Relaxed structures from a DFT study of Mg on Si's site in SiC (P63mc)

They can include metastable forms and reference structures, such as a clean host or a free molecule. Learned potentials proposed many of the starting structures, and made any amorphous part.

A periodic cell (C200MgSi199, net moment 2 μB), relaxed in r2SCAN:
400
Lattice="15.3893 0 0 -7.6947 13.3275 0 0 0 20.1545" pbc="T T T"
Si 3.077 0 -0.001
Si 6.155 0 -0.001
Si 12.311 0.001 -0.002
Si -1.54 2.667 -0.001
Si 1.538 2.666 -0.001
Si 4.616 2.666 -0.002
Si 7.695 2.666 -0.001
Si 10.773 2.667 -0.001
Si -3.078 5.332 -0.001
Si -0.002 5.332 0
Si 3.077 5.332 -0.001
Si 6.156 5.332 -0.001
Si 9.234 5.332 0
Si -4.617 7.997 -0.001
Si -1.54 7.997 -0.001
Si 1.537 7.997 -0.001
Si 7.695 7.997 -0.001
Si -6.156 10.661 -0.001
Si -3.078 10.661 0
Si -0.001 10.661 -0.001
Si 3.077 10.662 -0.002
Si 6.155 10.662 -0.002
C 3.077 0 1.888
C 6.156 0 1.888
C 9.234 0 1.886
C 12.311 0 1.888
C 15.387 0 1.886
C -1.541 2.666 1.888
C 1.538 2.666 1.888
C 4.616 2.666 1.887
C 7.695 2.666 1.888
C 10.773 2.666 1.888
C -3.078 5.332 1.889
C -0.002 5.332 1.889
C 3.077 5.332 1.888
C 6.155 5.332 1.888
C 9.234 5.332 1.889
C -4.617 7.997 1.889
C -1.54 7.997 1.889
C 1.538 7.998 1.888
C 4.616 7.999 1.886
C 7.695 7.998 1.888
C -6.157 10.661 1.888
C -3.078 10.661 1.889
C 0 10.661 1.888
C 3.077 10.663 1.888
C 6.155 10.663 1.888
Si -0.002 1.776 2.514
Si 3.078 1.778 2.515
Si 6.155 1.778 2.515
Si 9.235 1.776 2.514
Si 12.311 1.777 2.517
Si -1.54 4.443 2.518
Si 1.537 4.444 2.516
Si 4.616 4.442 2.515
Si 7.695 4.444 2.516
Si 10.772 4.443 2.518
Si -3.078 7.108 2.519
Si -0.001 7.109 2.518
Si 3.077 7.111 2.514
Si 6.155 7.111 2.514
Si 9.233 7.109 2.518
Si -4.618 9.774 2.518
Si -1.539 9.774 2.518
Si 1.539 9.774 2.517
Si 4.616 9.775 2.517
Si 7.694 9.774 2.517
Si -6.158 12.438 2.514
Si -3.078 12.438 2.516
Si 0.002 12.438 2.514
Si 3.078 12.439 2.517
Si 6.155 12.439 2.517
C -0.005 1.775 4.408
C 3.077 1.777 4.411
C 6.155 1.777 4.411
C 9.237 1.775 4.408
C 12.311 1.776 4.413
C -1.54 4.443 4.414
C 1.538 4.443 4.41
C 4.616 4.443 4.411
C 7.695 4.443 4.41
C 10.772 4.443 4.414
C -3.078 7.108 4.415
C 0 7.109 4.414
C 3.078 7.113 4.408
C 6.155 7.113 4.408
C 9.233 7.109 4.414
C -4.618 9.774 4.414
C -1.539 9.774 4.414
C 1.539 9.774 4.413
C 4.616 9.775 4.413
C 7.693 9.774 4.413
C -6.161 12.437 4.408
C -3.078 12.439 4.41
C 0.004 12.437 4.408
C 3.079 12.439 4.413
C 6.154 12.439 4.413
Si 9.235 -0.001 5.034
Si 12.311 0 5.036
Si 15.387 -0.001 5.034
Si 1.533 2.663 5.025
Si 4.616 2.666 5.036
Si 7.699 2.663 5.025
Si 10.773 2.665 5.035
Si 13.849 2.665 5.035
Si -3.078 5.331 5.037
Si 0 5.331 5.036
Si 3.077 5.337 5.025
Si 6.155 5.337 5.025
Si 9.233 5.331 5.036
Si -4.617 7.997 5.037
Si -1.539 7.997 5.037
Si 1.539 7.998 5.035
Si 4.616 7.999 5.034
Si 7.694 7.998 5.035
Si -3.078 10.663 5.036
Si 0.001 10.662 5.035
Si 3.078 10.663 5.036
Si 6.155 10.663 5.036
Si 9.232 10.662 5.035
Si -4.622 13.325 5.025
Si -1.534 13.325 5.025
C 9.236 -0.001 6.925
C 12.311 0 6.926
C 15.386 -0.001 6.925
C 1.526 2.659 6.907
C 4.616 2.666 6.946
C 7.706 2.659 6.907
C 10.774 2.664 6.924
C 13.848 2.664 6.924
C -3.078 5.331 6.927
C 0 5.331 6.927
C 3.078 5.346 6.907
C 6.155 5.346 6.907
C 9.233 5.331 6.927
C -4.617 7.997 6.927
C -1.539 7.997 6.927
C 1.539 8 6.924
C 4.616 8 6.925
C 7.694 8 6.924
C -3.078 10.663 6.927
C 0.002 10.661 6.924
C 3.078 10.663 6.926
C 6.155 10.663 6.926
C 9.231 10.661 6.924
C -4.63 13.321 6.907
C -1.527 13.321 6.907
Si 1.536 0.888 7.55
Si 4.616 0.856 7.533
Si 7.696 0.888 7.55
Si 3.048 3.571 7.534
Si 6.184 3.571 7.534
Si 4.616 6.222 7.55
Si 10.773 0.888 7.557
Si 13.849 0.888 7.557
Si -0.004 3.553 7.554
Si 9.237 3.553 7.554
Si 12.311 3.554 7.555
Si -1.54 6.22 7.557
Si 1.537 6.224 7.554
Si 7.695 6.224 7.554
Si 10.772 6.22 7.557
Si -3.078 8.885 7.557
Si 0 8.886 7.555
Si 3.077 8.887 7.557
Si 6.155 8.887 7.557
Si 9.233 8.886 7.555
Si -4.62 11.548 7.554
Si -1.537 11.548 7.554
Si 1.54 11.55 7.557
Si 4.616 11.551 7.557
Si 7.693 11.55 7.557
C 4.616 0.665 9.367
C 1.534 0.886 9.449
C 7.699 0.886 9.449
C 2.884 3.666 9.367
C 6.348 3.666 9.367
C 4.616 6.225 9.449
C 10.775 0.886 9.454
C 13.847 0.886 9.454
C -0.026 3.556 9.451
C 9.259 3.556 9.451
C 12.311 3.556 9.452
C -1.541 6.221 9.453
C 1.524 6.242 9.451
C 7.708 6.242 9.451
C 10.774 6.221 9.453
C -3.078 8.883 9.453
C -0.002 8.885 9.452
C 3.078 8.889 9.454
C 6.154 8.889 9.454
C 9.234 8.885 9.452
C -4.629 11.528 9.451
C -1.528 11.528 9.451
C 1.542 11.55 9.454
C 7.691 11.55 9.454
C 4.616 11.551 9.454
Si 1.516 2.659 10.088
Mg 4.616 2.666 10.075
Si 7.717 2.659 10.088
Si 10.782 2.658 10.084
Si 13.84 2.658 10.084
Si -3.078 5.332 10.079
Si -0.004 5.333 10.08
Si 9.236 5.333 10.08
Si 3.072 5.355 10.088
Si 6.161 5.354 10.088
Si -4.617 7.997 10.079
Si -1.54 7.997 10.079
Si 1.54 8.01 10.084
Si 4.616 8.002 10.079
Si 7.693 8.01 10.084
Si -3.078 10.659 10.08
Si 0.011 10.658 10.084
Si 3.08 10.664 10.079
Si 6.153 10.664 10.079
Si 9.221 10.658 10.084
Si -4.635 13.312 10.089
Si -1.522 13.312 10.089
Si 1.543 13.325 10.08
Si 4.616 13.325 10.079
Si 7.69 13.325 10.08
C -0.001 0 11.968
C 3.076 0.002 11.973
C 6.157 0.002 11.973
C 9.233 0 11.968
C 12.311 0 11.968
C 1.539 2.664 11.973
C 7.693 2.664 11.973
C 10.773 2.664 11.97
C 13.848 2.664 11.97
C -3.078 5.331 11.967
C 0 5.331 11.967
C 3.079 5.332 11.973
C 6.153 5.332 11.973
C 9.233 5.331 11.967
C -4.618 7.997 11.967
C -1.539 7.997 11.967
C 1.539 7.999 11.97
C 4.616 7.997 11.968
C 7.693 7.999 11.97
C -3.078 10.663 11.967
C 0.002 10.662 11.97
C 3.078 10.663 11.968
C 6.155 10.663 11.968
C 9.231 10.662 11.97
C 4.616 2.666 12.135
Si 0.001 1.777 12.603
Si 3.093 1.787 12.625
Si 6.139 1.787 12.625
Si 9.231 1.777 12.603
Si 12.311 1.776 12.602
Si -1.539 4.442 12.598
Si 1.541 4.441 12.6
Si 4.616 4.424 12.624
Si 7.691 4.441 12.6
Si 10.772 4.442 12.598
Si -3.078 7.108 12.598
Si 0 7.108 12.598
Si 3.078 7.107 12.603
Si 6.154 7.107 12.603
Si 9.232 7.108 12.598
Si -4.618 9.775 12.598
Si -1.539 9.775 12.599
Si 1.54 9.775 12.602
Si 4.616 9.774 12.6
Si 7.693 9.775 12.602
Si -6.155 12.441 12.603
Si -3.078 12.442 12.601
Si -0.002 12.441 12.603
Si 3.077 12.439 12.6
Si 6.155 12.439 12.6
C -0.003 1.777 14.497
C 3.06 1.767 14.523
C 6.172 1.767 14.523
C 9.236 1.777 14.497
C 12.311 1.777 14.496
C -1.539 4.443 14.494
C 1.54 4.442 14.498
C 7.692 4.442 14.498
C 10.772 4.443 14.494
C 4.616 4.463 14.522
C -3.078 7.108 14.493
C 0 7.108 14.494
C 3.076 7.111 14.497
C 6.156 7.111 14.497
C 9.233 7.108 14.494
C -4.617 9.774 14.494
C -1.539 9.774 14.494
C 1.539 9.774 14.496
C 4.616 9.774 14.495
C 7.694 9.774 14.496
C -6.158 12.437 14.497
C -3.078 12.441 14.498
C 0.001 12.437 14.497
C 3.078 12.439 14.495
C 6.155 12.439 14.495
Si -0.001 0 15.118
Si 3.074 0 15.127
Si 6.159 0 15.127
Si 9.233 0 15.118
Si 12.311 0 15.118
Si -1.54 2.666 15.118
Si 1.536 2.663 15.127
Si 4.616 2.666 15.111
Si 7.696 2.663 15.127
Si 10.772 2.666 15.118
Si -3.078 5.331 15.116
Si 0.001 5.33 15.117
Si 3.079 5.335 15.127
Si 6.154 5.335 15.127
Si 9.231 5.33 15.117
Si -4.617 7.997 15.116
Si -1.539 7.997 15.116
Si 1.538 7.997 15.118
Si 4.616 7.997 15.118
Si 7.694 7.997 15.118
Si -6.156 10.662 15.118
Si -3.078 10.665 15.117
Si 0 10.662 15.118
Si 3.078 10.663 15.118
Si 6.155 10.663 15.118
C -0.001 0 17.007
C 9.233 0 17.007
C 12.311 0 17.006
C -1.54 2.667 17.007
C 1.535 2.668 17.015
C 4.616 2.666 17.009
C 7.698 2.668 17.015
C 10.772 2.667 17.007
C -3.078 5.332 17.005
C -0.002 5.332 17.007
C 3.074 5.334 17.015
C 6.159 5.334 17.014
C 9.234 5.332 17.007
C -4.617 7.997 17.005
C -1.54 7.997 17.005
C 1.538 7.997 17.007
C 4.616 7.997 17.007
C 7.695 7.997 17.007
C -6.156 10.662 17.007
C -3.078 10.661 17.007
C -0.001 10.662 17.007
C 3.077 10.662 17.006
C 6.155 10.662 17.006
C -4.618 13.324 17.015
C -1.539 13.324 17.015
Si 1.539 0.889 17.638
Si 4.616 0.889 17.638
Si 7.694 0.889 17.638
Si 10.772 0.889 17.636
Si 13.85 0.889 17.636
Si -0.002 3.556 17.639
Si 3.078 3.554 17.638
Si 6.155 3.554 17.638
Si 9.234 3.556 17.639
Si 12.311 3.555 17.636
Si -1.54 6.22 17.635
Si 1.537 6.22 17.639
Si 4.616 6.22 17.638
Si 7.696 6.22 17.639
Si 10.772 6.22 17.635
Si -3.078 8.885 17.635
Si -0.001 8.885 17.636
Si 3.077 8.885 17.636
Si 6.156 8.885 17.636
Si 9.233 8.885 17.636
Si -4.617 11.549 17.639
Si -1.54 11.549 17.639
Si 1.538 11.551 17.636
Si 4.616 11.551 17.636
Si 7.695 11.551 17.636
C 1.538 0.889 19.533
C 4.616 0.888 19.534
C 7.695 0.889 19.533
C 10.772 0.889 19.531
C 13.849 0.889 19.531
C -0.002 3.556 19.534
C 3.077 3.555 19.534
C 6.156 3.555 19.534
C 9.235 3.556 19.534
C 12.311 3.555 19.531
C -1.54 6.22 19.531
C 1.537 6.221 19.534
C 4.616 6.221 19.533
C 7.696 6.221 19.534
C 10.773 6.22 19.531
C -3.078 8.885 19.531
C -0.001 8.885 19.531
C 3.077 8.886 19.531
C 6.156 8.886 19.531
C 9.234 8.885 19.531
C -4.617 11.549 19.534
C -1.54 11.549 19.534
C 1.538 11.55 19.531
C 4.616 11.551 19.531
C 7.694 11.55 19.531
Si -0.001 0 20.152
Si 9.234 0 20.152
Si 4.616 7.998 20.152

A periodic cell (C200MgSi199, charge -1, net moment 1 μB), relaxed in r2SCAN:
400
Lattice="15.3893 0 0 -7.6947 13.3275 0 0 0 20.1545" pbc="T T T"
Si 0 0.001 0
Si 3.078 0.001 0
Si 6.156 0.001 0
Si 9.234 0.001 -0.001
Si 12.31 0.001 -0.001
Si -1.54 2.666 0.001
Si 1.538 2.665 0
Si 4.617 2.665 0
Si 7.695 2.666 0.001
Si 10.772 2.666 0
Si -3.078 5.331 0
Si -0.001 5.331 -0.001
Si 3.078 5.331 -0.002
Si 6.156 5.331 -0.001
Si 9.234 5.331 0
Si -4.617 7.996 0.001
Si -1.539 7.996 -0.001
Si 1.539 7.996 -0.002
Si 4.617 7.996 -0.002
Si 7.694 7.996 -0.001
Si -6.156 10.662 0
Si -3.078 10.662 0
Si 0 10.662 -0.002
Si 3.078 10.662 -0.002
Si 6.155 10.662 -0.002
C -0.001 0 1.888
C 3.078 0 1.887
C 6.156 0 1.888
C 9.234 0.001 1.887
C 12.31 0.001 1.887
C -1.54 2.666 1.889
C 1.538 2.666 1.888
C 4.617 2.666 1.888
C 7.695 2.666 1.889
C 10.772 2.666 1.889
C -3.078 5.331 1.889
C -0.001 5.332 1.888
C 3.078 5.332 1.886
C 6.156 5.332 1.887
C 9.233 5.331 1.889
C -4.617 7.996 1.889
C -1.539 7.996 1.887
C 1.539 7.996 1.887
C 4.616 7.996 1.887
C 7.694 7.996 1.887
C -6.157 10.662 1.888
C -3.078 10.662 1.888
C 0.001 10.661 1.885
C 3.078 10.662 1.887
C 6.154 10.661 1.885
Si -0.001 1.778 2.52
Si 3.078 1.776 2.52
Si 6.156 1.778 2.52
Si 9.233 1.777 2.52
Si 12.311 1.777 2.52
Si -1.539 4.443 2.521
Si 1.539 4.444 2.517
Si 4.616 4.444 2.517
Si 7.694 4.443 2.521
Si 10.772 4.443 2.521
Si -3.078 7.108 2.52
Si 0 7.108 2.519
Si 3.078 7.108 2.519
Si 6.155 7.108 2.519
Si 9.233 7.108 2.52
Si -4.617 9.774 2.518
Si -1.537 9.773 2.516
Si 1.539 9.773 2.518
Si 4.616 9.773 2.518
Si 7.693 9.773 2.516
Si -6.155 12.441 2.519
Si -3.079 12.441 2.519
Si 0.001 12.438 2.517
Si 3.078 12.439 2.519
Si 6.154 12.438 2.517
C -0.001 1.777 4.411
C 3.078 1.777 4.413
C 6.157 1.777 4.411
C 9.234 1.777 4.415
C 12.311 1.777 4.415
C -1.539 4.443 4.415
C 1.539 4.446 4.408
C 4.617 4.446 4.408
C 7.694 4.443 4.415
C 10.772 4.443 4.416
C -3.078 7.109 4.415
C 0 7.108 4.413
C 3.078 7.109 4.413
C 6.155 7.109 4.413
C 9.233 7.109 4.415
C -4.617 9.774 4.411
C -1.535 9.772 4.408
C 1.54 9.772 4.412
C 4.615 9.772 4.412
C 7.69 9.772 4.408
C -6.156 12.441 4.412
C -3.078 12.441 4.412
C 0.004 12.437 4.407
C 3.078 12.438 4.412
C 6.151 12.437 4.407
Si 3.078 0.002 5.05
Si -1.538 2.664 5.041
Si 1.539 2.669 5.035
Si 4.616 2.669 5.035
Si 7.693 2.664 5.041
Si 10.772 2.665 5.04
Si -3.078 5.331 5.04
Si 0.001 5.331 5.038
Si 3.078 5.331 5.038
Si 6.154 5.331 5.038
Si 9.233 5.331 5.04
Si -4.617 7.999 5.038
Si -1.538 7.997 5.037
Si 1.539 7.996 5.038
Si 4.616 7.996 5.038
Si 7.693 7.997 5.037
Si -3.073 10.663 5.028
Si 0.002 10.662 5.036
Si 3.078 10.662 5.038
Si 6.153 10.662 5.036
Si 9.228 10.663 5.028
Si -1.534 13.325 5.033
Si 1.539 13.326 5.038
Si 4.616 13.326 5.038
Si 7.689 13.325 5.033
C 3.078 0.006 6.945
C 9.237 -0.001 6.924
C 12.308 -0.001 6.924
C -1.539 2.665 6.929
C 1.538 2.676 6.91
C 4.617 2.676 6.909
C 7.694 2.665 6.929
C 10.772 2.666 6.928
C -3.078 5.332 6.928
C -0.001 5.334 6.925
C 3.078 5.332 6.925
C 6.156 5.334 6.925
C 9.233 5.332 6.928
C -4.617 7.999 6.927
C -1.537 7.997 6.925
C 1.539 7.996 6.926
C 4.616 7.996 6.926
C 7.692 7.997 6.924
C -3.066 10.658 6.908
C 0.003 10.66 6.924
C 3.078 10.661 6.926
C 6.152 10.66 6.924
C 9.222 10.658 6.908
C -1.526 13.321 6.907
C 7.681 13.321 6.907
Si -4.617 11.532 7.529
Si 1.507 0.9 7.567
Si 4.648 0.9 7.567
Si 7.698 0.885 7.563
Si 10.772 0.887 7.559
Si 13.847 0.885 7.563
Si 3.078 3.548 7.556
Si 0.002 3.555 7.562
Si 6.153 3.555 7.562
Si 9.232 3.554 7.56
Si 12.312 3.554 7.56
Si -1.538 6.221 7.557
Si 1.539 6.218 7.558
Si 4.616 6.218 7.558
Si 7.693 6.221 7.557
Si 10.772 6.221 7.559
Si -3.075 8.887 7.555
Si 0.002 8.886 7.558
Si 3.078 8.885 7.558
Si 6.153 8.886 7.558
Si 9.23 8.887 7.555
Si -1.536 11.555 7.552
Si 1.54 11.551 7.558
Si 4.615 11.551 7.558
Si 7.691 11.555 7.552
C 1.362 0.977 9.378
C 4.793 0.977 9.378
C 3.078 3.551 9.45
C -4.617 11.315 9.368
C -1.53 11.555 9.449
C 7.685 11.555 9.449
C 7.735 0.886 9.456
C 10.772 0.89 9.454
C 13.81 0.887 9.456
C -0.016 3.583 9.455
C 6.171 3.583 9.455
C 9.237 3.559 9.454
C 12.308 3.559 9.454
C -1.542 6.225 9.453
C 1.54 6.222 9.454
C 4.616 6.222 9.454
C 7.697 6.225 9.453
C 10.772 6.223 9.454
C -3.066 8.869 9.452
C 0.004 8.886 9.454
C 3.078 8.885 9.454
C 6.151 8.886 9.454
C 9.221 8.869 9.452
C 1.543 11.55 9.454
C 4.612 11.55 9.454
Mg 3.078 0.036 10.065
Si 6.172 0.024 10.066
Si 9.246 0.002 10.078
Si 12.299 0.002 10.078
Si 15.373 0.024 10.066
Si 1.522 2.659 10.066
Si 4.633 2.659 10.066
Si 7.697 2.666 10.074
Si 10.772 2.666 10.076
Si 13.848 2.666 10.074
Si -3.078 5.333 10.077
Si -0.003 5.34 10.079
Si 3.078 5.322 10.075
Si 6.158 5.34 10.079
Si 9.233 5.333 10.077
Si -4.617 7.999 10.078
Si -1.529 7.995 10.081
Si 1.541 7.996 10.077
Si 4.614 7.996 10.077
Si 7.684 7.995 10.081
Si -3.052 10.655 10.089
Si 0.003 10.666 10.076
Si 3.078 10.661 10.077
Si 6.152 10.666 10.076
Si 9.207 10.655 10.089
C 6.158 0 11.968
C 9.237 -0.001 11.97
C 12.308 -0.001 11.97
C 15.387 0 11.968
C -1.54 2.666 11.967
C 1.539 2.663 11.967
C 4.616 2.663 11.967
C 7.695 2.666 11.967
C 10.772 2.666 11.966
C -3.078 5.333 11.967
C 0 5.334 11.969
C 3.078 5.329 11.966
C 6.155 5.334 11.969
C 9.233 5.333 11.967
C -4.617 8 11.967
C -1.536 7.998 11.969
C 1.54 7.997 11.967
C 4.616 7.997 11.967
C 7.691 7.998 11.969
C -3.074 10.665 11.974
C 0.001 10.663 11.968
C 3.078 10.662 11.968
C 6.154 10.663 11.968
C 9.229 10.665 11.974
C -4.617 13.318 12.144
Si 0.005 1.774 12.594
Si 3.078 1.755 12.612
Si 6.151 1.774 12.594
Si 9.232 1.777 12.595
Si 12.312 1.777 12.595
Si -1.538 4.442 12.595
Si 1.54 4.434 12.594
Si 4.616 4.434 12.594
Si 7.693 4.442 12.595
Si 10.772 4.443 12.595
Si -3.078 7.11 12.596
Si 0.001 7.107 12.599
Si 3.078 7.105 12.596
Si 6.154 7.107 12.599
Si 9.233 7.11 12.596
Si -4.617 9.781 12.597
Si -1.539 9.777 12.6
Si 1.539 9.774 12.597
Si 4.617 9.774 12.597
Si 7.694 9.777 12.6
Si -0.005 12.444 12.596
Si 3.078 12.439 12.6
Si 6.16 12.444 12.596
Si -6.143 12.453 12.618
Si -3.091 12.453 12.618
C 0.001 1.776 14.497
C 3.078 1.796 14.518
C 6.155 1.776 14.497
C 9.233 1.777 14.493
C 12.311 1.777 14.493
C -1.539 4.443 14.493
C 1.537 4.445 14.494
C 4.618 4.445 14.494
C 7.695 4.443 14.493
C 10.772 4.443 14.492
C -3.078 7.109 14.493
C 0 7.108 14.495
C 3.078 7.108 14.493
C 6.155 7.108 14.495
C 9.233 7.109 14.493
C -4.617 9.777 14.497
C -1.537 9.771 14.497
C 1.539 9.773 14.494
C 4.616 9.773 14.494
C 7.692 9.771 14.497
C -6.176 12.429 14.522
C -3.058 12.429 14.522
C 0.003 12.439 14.495
C 3.078 12.438 14.496
C 6.152 12.439 14.495
Si 3.078 0 15.103
Si 9.233 0 15.115
Si 12.311 0 15.115
Si -1.537 2.664 15.114
Si 1.54 2.668 15.122
Si 4.615 2.668 15.122
Si 7.692 2.664 15.114
Si 10.772 2.665 15.114
Si -3.078 5.331 15.114
Si 0.001 5.33 15.114
Si 3.078 5.329 15.113
Si 6.154 5.33 15.114
Si 9.233 5.331 15.114
Si -4.617 8 15.115
Si -1.538 7.997 15.116
Si 1.539 7.996 15.115
Si 4.616 7.996 15.115
Si 7.693 7.997 15.116
Si -3.074 10.663 15.124
Si 0 10.663 15.115
Si 3.078 10.662 15.115
Si 6.155 10.663 15.115
Si 9.229 10.663 15.124
Si -1.536 13.325 15.124
Si 7.691 13.325 15.124
C 3.078 0 17.006
C 6.16 0.002 17.014
C 9.234 0.001 17.006
C 12.311 0.001 17.006
C 15.385 0.002 17.014
C -1.54 2.667 17.006
C 1.535 2.668 17.013
C 4.62 2.668 17.013
C 7.696 2.667 17.006
C 10.772 2.666 17.005
C -3.078 5.331 17.005
C -0.001 5.331 17.006
C 3.078 5.331 17.005
C 6.156 5.331 17.006
C 9.234 5.331 17.005
C -4.617 7.996 17.006
C -1.54 7.996 17.006
C 1.539 7.996 17.005
C 4.616 7.996 17.005
C 7.695 7.996 17.006
C -3.078 10.658 17.014
C 0 10.662 17.006
C 3.078 10.662 17.006
C 6.155 10.662 17.006
C 9.233 10.658 17.014
Si 1.54 0.888 17.636
Si 4.616 0.888 17.636
Si 7.695 0.89 17.638
Si 10.772 0.889 17.635
Si 13.849 0.89 17.638
Si -0.001 3.554 17.638
Si 3.078 3.553 17.636
Si 6.156 3.554 17.638
Si 9.233 3.554 17.634
Si 12.311 3.554 17.634
Si -1.539 6.219 17.635
Si 1.539 6.219 17.634
Si 4.617 6.219 17.634
Si 7.694 6.219 17.635
Si 10.772 6.22 17.634
Si -3.079 8.884 17.638
Si 0 8.885 17.634
Si 3.078 8.885 17.635
Si 6.156 8.885 17.634
Si 9.234 8.884 17.638
Si -4.617 11.552 17.636
Si -1.539 11.551 17.637
Si 1.539 11.552 17.635
Si 4.616 11.552 17.635
Si 7.695 11.551 17.637
C 1.538 0.889 19.533
C 4.617 0.889 19.533
C 7.696 0.89 19.534
C 10.772 0.89 19.531
C 13.849 0.89 19.534
C -0.002 3.555 19.533
C 3.078 3.555 19.532
C 6.157 3.555 19.533
C 9.234 3.555 19.531
C 12.311 3.555 19.531
C -1.54 6.219 19.531
C 1.538 6.22 19.53
C 4.617 6.22 19.53
C 7.695 6.219 19.531
C 10.772 6.219 19.531
C -3.078 8.883 19.534
C 0 8.885 19.53
C 3.078 8.885 19.53
C 6.155 8.885 19.53
C 9.233 8.884 19.534
C -4.617 11.551 19.533
C -1.539 11.55 19.533
C 1.539 11.551 19.531
C 4.616 11.551 19.531
C 7.694 11.55 19.533
